Relaxed surfaces of CsTe4Y10Ni8Bi8 (Pm)

Miller indices refer to the conventional cell with roughly a = 7.8 Å, b = 4.5 Å, c = 23.8 Å, beta = 90.1°. A slab's termination, or an adsorbate's site, needn't be the most stable one. Unless it was free, the lattice is the bulk crystal's, which may come from another functional.

A (001) slab (16 Bi, 2 Cs, 16 Ni, 8 Te and 20 Y atoms), relaxed in r2SCAN+rVV10 with the first 52 atoms held:
62
Lattice="7.8304 0 0 0 9.0572 0 0 0 40.1129" pbc="T T F"
Y 5.221 0 12.488
Y 1.342 2.264 12.48
Y 5.221 4.529 12.488
Y 1.342 6.793 12.48
Bi 0.018 0 14.469
Bi 3.934 2.264 14.477
Bi 0.018 4.529 14.469
Bi 3.934 6.793 14.477
Ni 5.239 0 15.35
Ni 1.323 2.264 15.35
Ni 5.239 4.529 15.35
Ni 1.323 6.793 15.35
Y 2.626 0 16.306
Y 6.546 2.264 16.306
Y 2.626 4.529 16.306
Y 6.546 6.793 16.306
Bi 5.239 0 18.172
Bi 1.324 2.264 18.173
Bi 5.239 4.529 18.172
Bi 1.324 6.793 18.173
Ni 2.629 0 19.101
Ni 6.545 2.264 19.101
Ni 2.629 4.529 19.101
Ni 6.545 6.793 19.101
Y 0.018 0 20.033
Y 3.934 2.264 20.033
Y 0.018 4.529 20.033
Y 3.934 6.793 20.033
Bi 2.629 0 21.892
Bi 6.545 2.264 21.892
Bi 2.629 4.529 21.892
Bi 6.545 6.793 21.892
Ni 0.02 0 22.825
Ni 3.935 2.264 22.824
Ni 0.02 4.529 22.825
Ni 3.935 6.793 22.824
Y 5.24 0 23.758
Y 1.323 2.264 23.76
Y 5.24 4.529 23.758
Y 1.323 6.793 23.76
Bi 0.018 0 25.625
Bi 3.937 2.264 25.619
Bi 0.018 4.529 25.625
Bi 3.937 6.793 25.619
Ni 5.24 0 26.494
Ni 1.324 2.264 26.492
Ni 5.24 4.529 26.494
Ni 1.324 6.793 26.492
Y 2.638 0 27.621
Y 6.535 2.264 27.635
Y 2.638 4.529 27.621
Y 6.535 6.793 27.635
Cs 7.817 0 8.432
Te 2.645 0 10.929
Te 6.537 2.273 10.972
Te 2.624 4.529 10.962
Te 6.537 6.785 10.972
Te 5.24 0 29.162
Te 1.338 2.248 29.156
Te 5.214 4.529 29.173
Te 1.338 6.809 29.156
Cs 0.035 4.529 31.653

A (31-1) slab (40 Bi, 5 Cs, 40 Ni, 20 Te and 50 Y atoms), relaxed in r2SCAN+rVV10 with the first 56 atoms held:
155
Lattice="15.6809 0 0 -3.9051 23.8435 0 0 0 27.3957" pbc="T T F"
Ni 5.23 11.307 11.664
Ni 13.07 11.307 11.663
Bi 2.616 10.382 11.752
Bi 10.457 10.383 11.752
Y 5.23 8.525 11.933
Y 13.069 8.525 11.929
Ni 2.616 7.573 12.023
Ni 10.456 7.573 12.023
Bi 0.003 6.704 12.108
Bi 7.843 6.697 12.108
Y 2.607 4.723 12.284
Y 10.466 4.718 12.316
Te 5.225 3.212 12.437
Te 13.073 3.191 12.453
Cs 7.831 0.445 12.692
Te -1.315 21.54 12.934
Te 6.542 21.532 12.962
Y 1.302 20.019 13.085
Y 9.151 20.006 13.103
Ni -1.307 18.883 13.204
Ni 6.533 18.882 13.203
Bi 3.919 18.019 13.286
Bi 11.762 18.013 13.29
Y -1.307 16.16 13.467
Y 6.533 16.163 13.466
Bi 1.306 14.303 13.646
Bi 9.147 14.303 13.646
Ni 3.92 15.232 13.557
Ni 11.761 15.231 13.557
Y 3.919 12.453 13.824
Y 11.76 12.453 13.824
Ni 1.306 11.525 13.914
Ni 9.147 11.525 13.914
Bi -1.308 10.6 14.003
Bi 6.533 10.601 14.003
Y 1.307 8.742 14.184
Y 9.145 8.743 14.18
Ni 6.533 7.791 14.274
Ni 14.373 7.791 14.274
Bi 3.919 6.914 14.359
Bi 11.76 6.922 14.359
Y 14.365 4.941 14.535
Y 6.542 4.936 14.567
Te 1.302 3.43 14.688
Te 9.15 3.409 14.704
Cs 3.908 0.662 14.943
Te 2.618 21.749 15.213
Te 10.443 21.757 15.185
Y -2.622 20.236 15.336
Y 5.228 20.223 15.354
Bi -0.004 18.236 15.537
Bi 7.838 18.231 15.541
Ni 2.61 19.099 15.454
Ni 10.451 19.101 15.455
Y 2.609 16.38 15.716
Y 10.451 16.378 15.718
Te -1.231 20.678 8.022
Te 6.642 20.761 8.119
Bi 3.913 17.491 8.679
Bi 11.745 17.465 8.673
Y 1.337 19.363 8.698
Y 9.194 19.372 8.71
Ni -1.336 18.338 8.922
Ni 6.509 18.375 8.931
Bi 1.304 13.833 8.962
Bi 9.139 13.831 8.957
Y -1.314 15.669 9.006
Y 6.529 15.688 9.008
Bi -1.311 10.192 9.305
Bi 6.523 10.191 9.311
Ni 3.89 14.792 9.259
Ni 11.729 14.777 9.26
Y 3.91 12.015 9.364
Y 11.751 12.01 9.362
Ni 1.277 11.127 9.597
Ni 9.117 11.136 9.599
Bi 3.932 6.599 9.698
Bi 11.743 6.603 9.698
Y 1.298 8.322 9.72
Y 9.136 8.339 9.723
Te 1.208 3.469 9.871
Cs 3.095 0.133 9.953
Ni 6.506 7.503 9.961
Ni 14.325 7.516 9.968
Te 9.011 3.205 10.068
Cs 11.674 0.169 10.159
Y 6.494 4.727 10.245
Y 14.279 4.737 10.271
Te 2.582 21.311 10.586
Te 10.478 21.281 10.61
Y -2.599 19.723 10.778
Y 5.236 19.765 10.788
Ni 10.447 18.639 10.985
Ni 2.601 18.658 10.982
Bi 0.021 17.733 11.081
Bi 7.86 17.74 11.082
Y 2.631 15.904 11.206
Y 10.467 15.895 11.208
Ni -0.031 15.007 11.29
Ni 7.806 15.011 11.288
Bi 5.255 14.047 11.411
Bi 13.095 14.044 11.414
Y 0.018 12.22 11.549
Y 7.857 12.223 11.554
Ni -0.05 15.488 15.832
Ni 7.797 15.476 15.833
Bi 5.241 14.505 15.892
Bi 13.074 14.508 15.899
Y 0.001 12.684 16.088
Y 7.854 12.672 16.109
Bi 2.617 10.819 16.238
Ni 5.186 11.798 16.197
Ni 13.018 11.798 16.197
Bi 10.445 10.785 16.28
Y 5.209 9.01 16.402
Y 13.075 9.01 16.378
Bi 0.037 7.166 16.542
Bi 7.819 7.169 16.508
Ni 2.589 8.057 16.549
Ni 10.437 8.029 16.563
Te 5.176 3.591 16.946
Te 12.926 3.662 16.919
Y 2.564 5.191 16.942
Y 10.347 5.265 16.967
Cs -0.047 0.992 17.496
Ni 6.463 19.234 17.504
Ni -1.366 19.283 17.493
Y 1.329 20.307 17.502
Y 9.173 20.303 17.495
Te -1.234 21.81 17.731
Ni 3.863 15.653 17.85
Ni 11.701 15.661 17.857
Y -1.337 16.594 17.931
Y 6.505 16.583 17.934
Bi 3.875 18.415 17.903
Bi 11.737 18.43 17.905
Te 6.601 21.675 17.916
Ni 9.081 11.941 18.233
Ni 1.271 11.998 18.205
Y 3.896 12.896 18.293
Y 11.702 12.896 18.289
Bi 1.278 14.767 18.325
Bi 9.116 14.759 18.321
Ni -1.299 8.394 18.477
Ni 6.432 8.358 18.48
Y 1.277 9.241 18.637
Y 6.307 5.642 18.742
Y 14.267 5.568 18.723
Y 9.088 9.03 18.703
Bi -1.342 11.133 18.681
Bi 6.524 11.098 18.695
Bi 3.86 7.564 18.993
Bi 11.858 7.677 19.029
Te 1.093 4.254 19.382
Te 9.025 5.519 19.777

A (011) slab (24 Bi, 3 Cs, 24 Ni, 12 Te and 30 Y atoms), relaxed in r2SCAN+rVV10 with the first 44 atoms held:
93
Lattice="7.8304 0 0 0.0369 24.1611 0 0 0 30.9112" pbc="T T F"
Bi 2.629 14.318 12.462
Te 6.535 3.164 12.638
Ni 7.851 15.235 12.636
Y 5.24 16.151 12.811
Y 1.342 4.648 12.922
Bi 7.849 17.985 13.161
Bi 3.934 6.61 13.296
Ni 5.24 18.838 13.324
Ni 1.323 7.467 13.459
Y 2.638 19.945 13.535
Y 6.546 8.406 13.639
Te 5.225 21.461 13.824
Bi 1.324 10.24 13.989
Ni 6.545 11.152 14.163
Cs 7.825 0.01 14.342
Y 3.934 12.068 14.337
Bi 6.545 13.894 14.686
Te 2.635 2.718 14.858
Ni 3.935 14.809 14.86
Y 1.323 15.729 15.036
Y 5.221 4.232 15.147
Bi 3.937 17.555 15.384
Bi 0.018 6.178 15.519
Ni 1.324 18.412 15.548
Ni 5.239 7.043 15.684
Y 6.535 19.535 15.762
Y 2.626 7.982 15.863
Te 1.341 21.026 16.047
Bi 5.239 9.815 16.213
Ni 2.629 10.728 16.387
Y 0.018 11.644 16.562
Bi 2.629 13.469 16.91
Te 6.535 2.315 17.087
Ni 7.851 14.386 17.085
Y 5.24 15.302 17.26
Y 1.342 3.799 17.37
Bi 7.849 17.136 17.61
Bi 3.934 5.761 17.744
Ni 5.24 17.989 17.772
Ni 1.323 6.618 17.908
Y 2.638 19.096 17.984
Y 6.546 7.557 18.087
Te 5.225 20.612 18.273
Bi 1.324 9.392 18.437
Te 6.801 4.454 8.015
Bi 3.96 7.644 8.745
Y 1.505 5.641 8.845
Y 6.585 9.29 9.247
Ni 1.383 8.425 9.284
Bi 1.35 11.189 9.377
Cs 7.785 1.089 9.624
Ni 6.589 12.01 9.922
Y 3.968 12.934 9.936
Bi 6.566 14.789 10.074
Te 2.752 3.502 10.462
Y 5.316 5.136 10.538
Ni 3.981 15.647 10.614
Y 1.334 16.572 10.644
Bi 3.944 18.398 10.819
Bi 7.837 7.061 11.131
Ni 5.269 7.936 11.219
Te 1.2 21.737 11.168
Ni 1.367 19.217 11.301
Y 2.632 8.872 11.435
Y 6.484 20.218 11.411
Bi 5.234 10.661 11.773
Ni 2.674 11.635 11.921
Y 7.847 12.502 12.095
Ni 6.585 10.32 18.643
Y 3.93 11.199 18.804
Cs 0.432 23.397 19.037
Bi 6.527 13.01 19.117
Ni 3.974 13.942 19.318
Y 5.312 3.635 19.416
Y 1.321 14.827 19.476
Te 2.708 2.33 19.659
Bi 3.93 16.641 19.785
Ni 5.282 6.375 19.951
Ni 1.329 17.528 19.964
Bi 0.026 5.445 20.138
Y 2.641 7.159 20.272
Y 6.517 18.674 20.273
Te 1.366 20.093 20.618
Ni 2.67 9.936 20.65
Bi 5.256 8.973 20.852
Y 0.039 10.794 20.979
Ni 0.061 13.545 21.327
Bi 2.642 12.564 21.525
Y 5.244 14.399 21.665
Ni 5.281 17.041 21.987
Bi 0.036 16.157 22.125
Y 2.598 18.022 22.336
Te 5.165 19.241 23.118

A (011) slab (40 Bi, 5 Cs, 40 Ni, 20 Te and 50 Y atoms), relaxed in r2SCAN+rVV10 with the first 44 atoms held:
155
Lattice="7.8304 0 0 0.0369 24.1611 0 0 0 39.8079" pbc="T T F"
Bi 2.629 13.469 16.91
Te 6.535 2.315 17.087
Ni 7.851 14.386 17.085
Y 5.24 15.302 17.26
Y 1.342 3.799 17.37
Bi 7.849 17.136 17.61
Bi 3.934 5.761 17.744
Ni 5.24 17.989 17.772
Ni 1.323 6.618 17.908
Y 2.638 19.096 17.984
Y 6.546 7.557 18.087
Te 5.225 20.612 18.273
Bi 1.324 9.392 18.437
Ni 6.545 10.303 18.611
Y 3.934 11.219 18.786
Cs 7.862 23.322 18.79
Bi 6.545 13.045 19.134
Te 2.635 1.869 19.307
Ni 3.935 13.961 19.309
Y 1.323 14.88 19.484
Y 5.221 3.383 19.596
Bi 3.937 16.706 19.833
Bi 0.018 5.329 19.967
Ni 1.324 17.563 19.996
Ni 5.239 6.194 20.132
Y 6.535 18.686 20.211
Y 2.626 7.134 20.311
Te 1.341 20.177 20.495
Bi 5.239 8.966 20.661
Ni 2.629 9.879 20.835
Y 0.018 10.795 21.01
Bi 2.629 12.62 21.358
Te 6.535 1.467 21.535
Ni 0.02 13.537 21.533
Y 5.24 14.453 21.708
Y 1.342 2.951 21.818
Bi 7.849 16.287 22.058
Bi 3.934 4.912 22.193
Ni 5.24 17.141 22.221
Ni 1.323 5.77 22.356
Y 2.638 18.247 22.432
Y 6.546 6.708 22.535
Te 5.225 19.763 22.721
Bi 1.324 8.543 22.885
Te 6.806 4.506 7.964
Bi 3.947 7.676 8.752
Y 1.496 5.667 8.862
Ni 1.381 8.439 9.308
Y 6.584 9.286 9.257
Bi 1.341 11.187 9.391
Cs 7.781 1.13 9.54
Ni 6.586 11.998 9.931
Y 3.957 12.911 9.943
Bi 6.553 14.761 10.069
Te 2.754 3.52 10.457
Y 5.314 5.172 10.488
Ni 3.965 15.603 10.608
Y 1.319 16.524 10.623
Bi 3.927 18.333 10.795
Te 1.166 21.66 11.04
Bi 7.838 7.072 11.166
Ni 5.274 7.949 11.234
Ni 1.328 19.141 11.263
Y 6.476 20.114 11.354
Y 2.629 8.872 11.464
Bi 5.231 10.654 11.792
Ni 2.667 11.624 11.941
Y 7.837 12.487 12.105
Te 6.559 3.229 12.542
Bi 2.607 14.288 12.478
Ni 0.053 15.236 12.631
Y 5.227 16.107 12.798
Y 1.388 4.649 12.964
Bi 7.832 17.912 13.19
Bi 3.96 6.61 13.285
Ni 5.234 18.801 13.346
Y 2.605 19.927 13.427
Ni 1.331 7.463 13.501
Y 6.546 8.425 13.685
Te 5.214 21.449 13.692
Bi 1.326 10.255 14.016
Cs 0.115 24.139 14.12
Ni 6.54 11.152 14.192
Y 3.942 12.071 14.354
Bi 6.551 13.889 14.695
Te 2.66 2.697 14.869
Ni 3.93 14.799 14.878
Y 5.246 4.225 15.111
Y 1.33 15.717 15.051
Bi 3.928 17.556 15.384
Bi 0.022 6.167 15.527
Ni 1.313 18.415 15.539
Ni 5.242 7.034 15.69
Y 6.519 19.542 15.752
Y 2.634 7.978 15.869
Te 1.354 21.023 15.975
Bi 5.234 9.815 16.231
Ni 2.631 10.731 16.398
Y 0.017 11.645 16.575
Ni 6.547 9.458 23.048
Y 3.936 10.376 23.218
Cs 0.066 22.465 23.252
Bi 6.55 12.195 23.567
Ni 3.941 13.118 23.747
Te 2.606 1.094 23.878
Y 1.328 14.043 23.934
Y 5.247 2.534 24.045
Bi 3.946 15.871 24.298
Bi 0.023 4.473 24.425
Ni 5.229 5.348 24.546
Ni 1.33 16.724 24.465
Y 2.612 6.311 24.733
Y 6.537 17.851 24.691
Te 1.363 19.331 24.994
Bi 5.233 8.137 25.087
Ni 2.623 9.033 25.256
Y 0.026 9.95 25.442
Bi 2.646 11.761 25.783
Ni 0.024 12.678 25.948
Te 6.595 0.569 26.022
Y 5.261 13.593 26.132
Y 1.36 2.132 26.481
Bi 0.031 15.433 26.525
Bi 3.892 4.135 26.575
Ni 5.255 16.286 26.697
Ni 1.327 4.965 26.841
Y 6.524 5.912 26.947
Y 2.657 17.392 26.934
Bi 1.306 7.682 27.306
Te 5.292 18.887 27.278
Ni 6.578 8.635 27.521
Y 3.921 9.497 27.682
Bi 6.532 11.305 27.995
Cs 0.554 21.702 28
Ni 3.985 12.23 28.199
Y 5.309 1.999 28.263
Y 1.335 13.105 28.356
Te 2.745 0.702 28.749
Bi 3.953 14.912 28.687
Ni 5.261 4.723 28.8
Ni 1.352 15.797 28.886
Bi 7.813 3.822 29.061
Y 2.637 5.466 29.178
Y 6.547 16.928 29.23
Ni 2.661 8.234 29.526
Te 1.393 18.355 29.579
Bi 5.242 7.294 29.738
Y 0.035 9.082 29.861
Ni 0.07 11.819 30.212
Bi 2.641 10.846 30.411
Y 5.252 12.654 30.562
Ni 5.293 15.284 30.911
Bi 0.05 14.4 31.031
Y 2.615 16.254 31.268
Te 5.176 17.466 32.077

A (312) slab (40 Bi, 5 Cs, 40 Ni, 20 Te and 50 Y atoms), relaxed in r2SCAN+rVV10 with the first 65 atoms held:
155
Lattice="15.6809 0 0 -7.8153 24.1541 0 0 0 28.6714" pbc="T T F"
Cs 3.921 0.431 12.105
Y 0.016 12.485 12.105
Y 7.856 12.485 12.105
Bi -2.597 14.311 12.451
Bi 5.243 14.311 12.451
Te 9.163 3.135 12.643
Te 1.315 3.16 12.634
Ni 0.017 15.227 12.625
Ni 7.857 15.228 12.625
Y -5.211 16.147 12.798
Y 2.63 16.144 12.799
Y 6.556 4.64 12.938
Y -1.303 4.653 12.909
Bi 0.018 17.973 13.146
Bi 7.856 17.979 13.144
Bi 3.933 6.597 13.292
Bi 11.773 6.605 13.294
Ni -5.211 18.831 13.306
Ni 2.63 18.832 13.307
Ni -1.294 7.463 13.456
Ni 6.546 7.462 13.456
Y -2.593 19.938 13.524
Y 5.239 19.956 13.511
Y 1.32 8.401 13.635
Y 9.158 8.403 13.632
Te -5.202 21.443 13.815
Te 2.622 21.458 13.79
Bi -1.294 10.235 13.981
Bi 6.546 10.236 13.981
Ni 1.32 11.148 14.154
Ni 9.16 11.148 14.154
Cs -0.003 0.011 14.327
Y 3.933 12.064 14.327
Y 11.773 12.064 14.327
Bi 1.32 13.89 14.673
Bi 9.16 13.891 14.673
Ni -3.907 14.807 14.847
Ni 3.934 14.807 14.847
Te 5.24 2.715 14.865
Te 13.072 2.739 14.856
Y -1.293 15.724 15.021
Y 6.546 15.727 15.02
Y 10.454 4.233 15.131
Y 2.632 4.219 15.16
Bi -3.906 17.552 15.368
Bi 3.933 17.559 15.366
Bi 0.009 6.177 15.514
Bi 7.85 6.184 15.516
Ni -1.293 18.412 15.529
Ni 6.547 18.41 15.528
Ni 2.623 7.042 15.678
Ni 10.463 7.042 15.678
Y 1.315 19.535 15.733
Y 9.165 19.518 15.746
Y 5.235 7.982 15.854
Y 13.078 7.981 15.857
Te -1.301 21.038 16.012
Te 6.555 21.022 16.037
Bi 2.623 9.816 16.203
Bi 10.463 9.815 16.203
Ni -2.604 10.728 16.376
Ni 5.236 10.728 16.376
Y 0.009 11.644 16.549
Y 7.85 11.644 16.549
Cs 3.939 23.744 16.549
Te 1.205 5.283 7.82
Te 8.977 4.48 8.02
Bi 3.981 7.725 8.72
Bi 11.736 7.674 8.738
Y -1.492 5.676 8.827
Y 6.444 5.677 8.808
Y 1.267 9.184 9.201
Y 9.128 9.294 9.241
Ni -1.376 8.412 9.313
Ni 6.536 8.435 9.311
Bi -1.311 11.17 9.364
Bi 6.514 11.189 9.372
Cs 8.209 1.07 9.671
Ni 1.258 11.966 9.912
Ni 9.122 12.003 9.925
Y -3.936 12.917 9.92
Y 3.88 12.914 9.927
Bi 1.286 14.764 10.068
Bi 9.137 14.772 10.063
Te 5.159 3.546 10.412
Te 13.015 3.516 10.451
Y 2.55 5.18 10.535
Y 10.433 5.111 10.588
Ni -3.952 15.631 10.601
Ni 3.878 15.628 10.602
Y -1.308 16.558 10.628
Y 6.532 16.551 10.624
Bi -3.924 18.389 10.801
Bi 3.915 18.385 10.8
Bi 7.889 7.045 11.139
Te -1.203 21.7 11.054
Bi 0.012 7.048 11.158
Ni 2.61 7.916 11.202
Ni 10.447 7.935 11.212
Te 6.657 21.703 11.24
Ni -1.342 19.197 11.285
Ni 6.501 19.181 11.283
Y -2.607 8.868 11.445
Y -6.487 20.19 11.375
Y 1.361 20.211 11.391
Y 5.247 8.863 11.46
Bi 2.625 10.635 11.748
Bi 10.474 10.653 11.772
Ni -2.645 11.633 11.909
Ni 5.19 11.629 11.909
Bi -2.582 13.438 16.877
Bi 5.256 13.437 16.874
Ni -0.028 14.388 17.083
Ni 7.812 14.377 17.082
Y 6.475 4.033 17.162
Y 14.304 4.055 17.185
Y 2.631 15.267 17.241
Y 10.475 15.255 17.245
Te 1.147 2.605 17.263
Te 9.032 2.573 17.373
Bi 0.023 17.088 17.537
Bi 7.869 17.071 17.54
Ni -1.339 6.801 17.723
Ni 6.497 6.786 17.72
Ni -5.225 17.968 17.713
Ni 2.617 17.982 17.723
Bi 3.925 5.857 17.903
Bi 11.758 5.873 17.907
Y 1.306 7.587 18.035
Y 9.138 7.595 18.039
Y -2.607 19.085 18.007
Y 5.268 19.06 18.041
Te -5.242 20.562 18.327
Te 2.619 20.584 18.344
Ni 1.277 10.373 18.402
Ni 9.117 10.373 18.404
Bi -1.304 9.413 18.614
Bi 6.532 9.409 18.611
Y 3.912 11.222 18.727
Y 11.755 11.224 18.728
Cs -0.324 23.187 18.913
Ni -3.942 13.978 19.089
Ni 3.886 13.973 19.08
Bi 1.302 12.998 19.287
Bi 9.146 12.995 19.288
Y 6.534 14.834 19.42
Y -1.303 14.851 19.42
Ni -1.327 17.517 19.737
Ni 6.508 17.471 19.74
Bi -3.918 16.606 19.901
Bi 3.904 16.596 19.902
Y 1.351 18.483 20.056
Y 9.2 18.508 20.064
Te -1.196 19.818 20.764
Te 6.615 19.667 20.888

A (311) slab (40 Bi, 5 Cs, 40 Ni, 20 Te and 50 Y atoms), relaxed in r2SCAN+rVV10 with the first 56 atoms held:
155
Lattice="15.6809 0 0 3.942 23.8374 0 0 0 27.3823" pbc="T T F"
Bi 9.154 13.439 11.744
Bi 16.994 13.439 11.744
Ni 3.927 14.367 11.832
Ni 11.767 14.368 11.832
Y 6.54 15.297 11.919
Y 14.38 15.299 11.918
Bi 3.928 17.15 12.095
Bi 11.767 17.156 12.093
Ni 6.54 18.021 12.175
Ni 14.38 18.019 12.174
Y 16.998 19.142 12.288
Y 9.149 19.158 12.273
Te 6.533 20.68 12.411
Te 14.389 20.667 12.438
Cs 11.773 23.425 12.693
Te 13.073 2.33 12.977
Te 5.225 2.353 12.966
Y 2.607 3.866 13.1
Y 10.466 3.855 13.131
Bi 7.843 5.837 13.3
Bi 15.684 5.845 13.302
Ni 2.616 6.714 13.383
Ni 10.456 6.714 13.383
Y 5.23 7.665 13.474
Y 13.069 7.667 13.47
Bi 2.616 9.524 13.647
Bi 10.457 9.525 13.647
Ni 5.23 10.449 13.735
Ni 13.07 10.449 13.734
Y 7.843 11.377 13.821
Y 15.684 11.377 13.821
Bi 5.23 13.227 13.996
Bi 13.07 13.228 13.995
Ni 7.844 14.157 14.084
Ni 15.684 14.156 14.083
Y 2.617 15.085 14.171
Y 10.456 15.088 14.17
Bi 7.843 16.944 14.344
Bi 15.685 16.938 14.347
Ni 10.457 17.807 14.426
Ni 18.298 17.809 14.427
Y 5.225 18.946 14.525
Y 13.075 18.93 14.539
Te 10.465 20.456 14.689
Te 18.29 20.469 14.663
Cs 7.85 23.213 14.945
Te 1.302 2.142 15.217
Te 9.15 2.118 15.229
Y 6.542 3.644 15.382
Y 14.365 3.655 15.352
Bi 3.919 5.626 15.552
Bi 11.76 5.633 15.553
Ni 6.533 6.503 15.634
Ni 14.373 6.503 15.634
Y 1.307 7.454 15.726
Y 9.145 7.455 15.722
Te 5.054 3.69 8.025
Cs 15.657 0.175 8.135
Te 12.89 2.968 8.342
Bi 7.885 6.455 8.655
Bi 15.644 6.453 8.667
Y 10.384 4.453 8.924
Y 2.448 4.527 8.959
Y 5.201 8.064 8.991
Y 13.041 8.148 9.018
Bi 2.606 10.03 8.95
Bi 10.43 10.026 8.968
Ni 10.445 7.251 9.138
Ni 2.554 7.285 9.157
Bi 5.207 13.672 9.321
Bi 13.053 13.68 9.317
Ni 5.19 10.87 9.424
Ni 13.035 10.905 9.436
Y 7.805 11.814 9.358
Y 15.659 11.817 9.354
Te 18.386 20.66 9.647
Y 2.605 15.504 9.72
Y 10.446 15.499 9.716
Bi 7.828 17.34 9.72
Bi 15.669 17.345 9.719
Ni 7.793 14.58 9.779
Ni 15.642 14.581 9.778
Te 10.568 20.684 9.84
Ni 10.413 18.179 10.126
Ni 18.25 18.192 10.127
Y 5.278 19.211 10.141
Y 13.106 19.194 10.126
Cs 15.852 23.673 10.479
Te 9.07 2.531 10.732
Y 6.449 4.126 10.664
Te 1.248 2.482 10.754
Y 14.342 4.102 10.76
Bi 3.938 6.096 11.126
Bi 11.803 6.075 11.104
Ni 6.522 6.951 11.099
Ni 14.356 6.969 11.107
Y 9.16 7.913 11.245
Y 16.985 7.924 11.238
Bi 6.545 9.714 11.391
Bi 14.386 9.734 11.407
Ni 9.104 10.713 11.455
Ni 16.948 10.72 11.454
Y 3.932 11.59 11.543
Y 11.766 11.595 11.551
Bi 6.555 9.286 15.882
Bi 14.395 9.282 15.886
Ni 9.114 10.257 16.016
Ni 16.955 10.257 16.019
Y 3.939 11.144 16.09
Y 11.78 11.141 16.094
Bi 9.173 12.976 16.232
Bi 17.014 12.976 16.235
Ni 3.884 13.935 16.35
Ni 11.725 13.927 16.351
Y 6.545 14.83 16.424
Y 14.385 14.821 16.429
Bi 3.937 16.669 16.551
Bi 11.777 16.659 16.554
Ni 14.367 17.568 16.644
Ni 6.528 17.579 16.652
Y 16.99 18.7 16.83
Y 9.169 18.703 16.867
Te 6.508 20.224 17.028
Te 14.359 20.209 17.013
Y 10.354 3.648 17.415
Y 2.537 3.655 17.414
Cs 18.724 22.99 17.466
Te 5.079 2.274 17.649
Ni 10.395 6.438 17.684
Ni 2.574 6.452 17.69
Te 13.024 2.533 17.849
Y 5.213 7.264 17.934
Y 13.041 7.252 17.939
Bi 7.824 5.546 17.966
Bi 15.683 5.583 17.985
Ni 13.035 10.046 18.039
Ni 5.199 10.055 18.036
Bi 2.599 9.13 18.346
Bi 10.438 9.123 18.345
Y 7.819 10.943 18.289
Y 15.656 10.944 18.29
Ni 7.799 13.719 18.38
Ni 15.645 13.722 18.386
Y 2.606 14.616 18.634
Y 10.447 14.607 18.635
Bi 5.213 12.762 18.675
Bi 13.054 12.758 18.676
Ni 10.416 17.265 18.704
Ni 18.259 17.293 18.699
Bi 7.815 16.406 18.945
Bi 15.669 16.409 18.945
Y 5.261 18.307 18.931
Y 13.116 18.327 18.934
Te 18.376 19.655 19.54
Te 10.527 19.55 19.644

A (010) slab (24 Bi, 3 Cs, 24 Ni, 12 Te and 30 Y atoms), relaxed in r2SCAN+rVV10 with the first 31 atoms held:
93
Lattice="7.8304 0 0 0.0369 23.7329 0 0 0 27.7015" pbc="T T F"
Te 6.535 2.789 12.719
Y 1.342 4.3 12.719
Bi 3.934 6.297 12.719
Ni 1.323 7.17 12.719
Y 6.546 8.126 12.719
Bi 1.324 9.993 12.719
Ni 6.545 10.921 12.719
Y 3.934 11.854 12.719
Bi 6.545 13.712 12.719
Ni 3.935 14.645 12.719
Y 1.323 15.581 12.719
Bi 3.937 17.44 12.719
Ni 1.324 18.312 12.719
Y 6.535 19.456 12.719
Te 1.341 20.974 12.719
Cs 7.825 0.01 14.983
Te 2.635 2.767 14.983
Y 5.221 4.308 14.983
Bi 0.018 6.289 14.983
Ni 5.239 7.17 14.983
Y 2.626 8.127 14.983
Bi 5.239 9.992 14.983
Ni 2.629 10.921 14.983
Y 0.018 11.854 14.983
Bi 2.629 13.712 14.983
Ni 7.851 14.646 14.983
Y 5.24 15.578 14.983
Bi 7.849 17.445 14.983
Ni 5.24 18.314 14.983
Y 2.638 19.441 14.983
Te 5.225 20.984 14.983
Te 1.222 20.623 7.778
Te 6.765 3.264 7.899
Bi 1.341 10.042 8.013
Bi 6.555 13.692 8.016
Bi 3.95 6.464 8.055
Bi 3.938 17.344 8.091
Y 6.578 8.146 8.234
Y 3.956 11.85 8.23
Y 1.324 15.528 8.228
Y 6.493 19.222 8.27
Ni 1.377 7.318 8.445
Ni 6.581 10.943 8.392
Ni 3.971 14.622 8.393
Ni 1.351 18.201 8.402
Y 1.495 4.498 8.52
Cs 7.823 0.036 9.893
Y 5.311 4.31 10.303
Te 5.241 20.942 10.348
Ni 5.262 7.2 10.429
Ni 2.664 10.957 10.431
Y 7.835 11.84 10.434
Ni 0.053 14.637 10.441
Y 5.231 15.533 10.446
Y 2.61 19.435 10.392
Te 2.735 2.716 10.515
Bi 7.831 6.328 10.511
Y 2.624 8.159 10.473
Bi 5.226 9.976 10.465
Bi 2.607 13.68 10.466
Bi 7.836 17.378 10.492
Ni 5.242 18.282 10.482
Bi 3.9 6.337 17.192
Y 6.535 8.159 17.233
Bi 1.308 9.979 17.237
Bi 6.528 13.686 17.237
Bi 3.939 17.381 17.207
Ni 1.34 18.296 17.221
Te 6.607 2.735 17.263
Ni 1.335 7.199 17.276
Ni 6.58 10.959 17.272
Y 3.921 11.845 17.268
Ni 3.974 14.644 17.266
Y 1.321 15.546 17.255
Y 6.523 19.443 17.299
Y 1.394 4.313 17.383
Te 1.357 20.957 17.378
Y 5.32 4.538 19.216
Ni 5.266 7.324 19.268
Ni 2.661 10.95 19.31
Ni 0.066 14.631 19.309
Ni 5.291 18.218 19.304
Y 2.645 19.206 19.426
Y 2.641 8.156 19.475
Y 0.042 11.859 19.472
Y 5.261 15.544 19.474
Bi 0.052 17.367 19.623
Cs 0.271 0.106 19.736
Bi 0.01 6.448 19.654
Bi 5.25 10.047 19.693
Bi 2.65 13.702 19.687
Te 2.784 3.205 19.83
Te 5.184 20.646 19.969
